Relaxed crystal structures

LaIr2Sb2 (P4/nmm), relaxed in r2SCAN:
{"group": "P4/nmm", "origin": 2, "cell": {"a": 4.568, "c": 10.492}, "sites": [["La", "2c", 0.25, 0.25, 0.2467], ["Ir", "2a", 0.75, 0.25, 0], ["Ir", "2c", 0.25, 0.25, 0.6209], ["Sb", "2b", 0.75, 0.25, 0.5], ["Sb", "2c", 0.25, 0.25, 0.8679]]}

LaRh2Zn2 (P4/nmm), relaxed in r2SCAN:
{"group": "P4/nmm", "origin": 2, "cell": {"a": 4.308, "c": 10.01}, "sites": [["La", "2c", 0.25, 0.25, 0.2346], ["Rh", "2a", 0.75, 0.25, 0], ["Rh", "2c", 0.25, 0.25, 0.6281], ["Zn", "2b", 0.75, 0.25, 0.5], ["Zn", "2c", 0.25, 0.25, 0.8739]]}

LaRu2Zn2 (P4/nmm), relaxed in r2SCAN:
{"group": "P4/nmm", "origin": 2, "cell": {"a": 3.945, "c": 11.726}, "sites": [["La", "2c", 0.25, 0.25, 0.264], ["Ru", "2a", 0.75, 0.25, 0], ["Ru", "2c", 0.25, 0.25, 0.6405], ["Zn", "2b", 0.75, 0.25, 0.5], ["Zn", "2c", 0.25, 0.25, 0.859]]}

LaRh2Pb2 (P4/nmm), relaxed in r2SCAN:
{"group": "P4/nmm", "origin": 2, "cell": {"a": 4.598, "c": 10.995}, "sites": [["La", "2c", 0.25, 0.25, 0.2482], ["Rh", "2a", 0.75, 0.25, 0], ["Rh", "2c", 0.25, 0.25, 0.6342], ["Pb", "2b", 0.75, 0.25, 0.5], ["Pb", "2c", 0.25, 0.25, 0.8727]]}
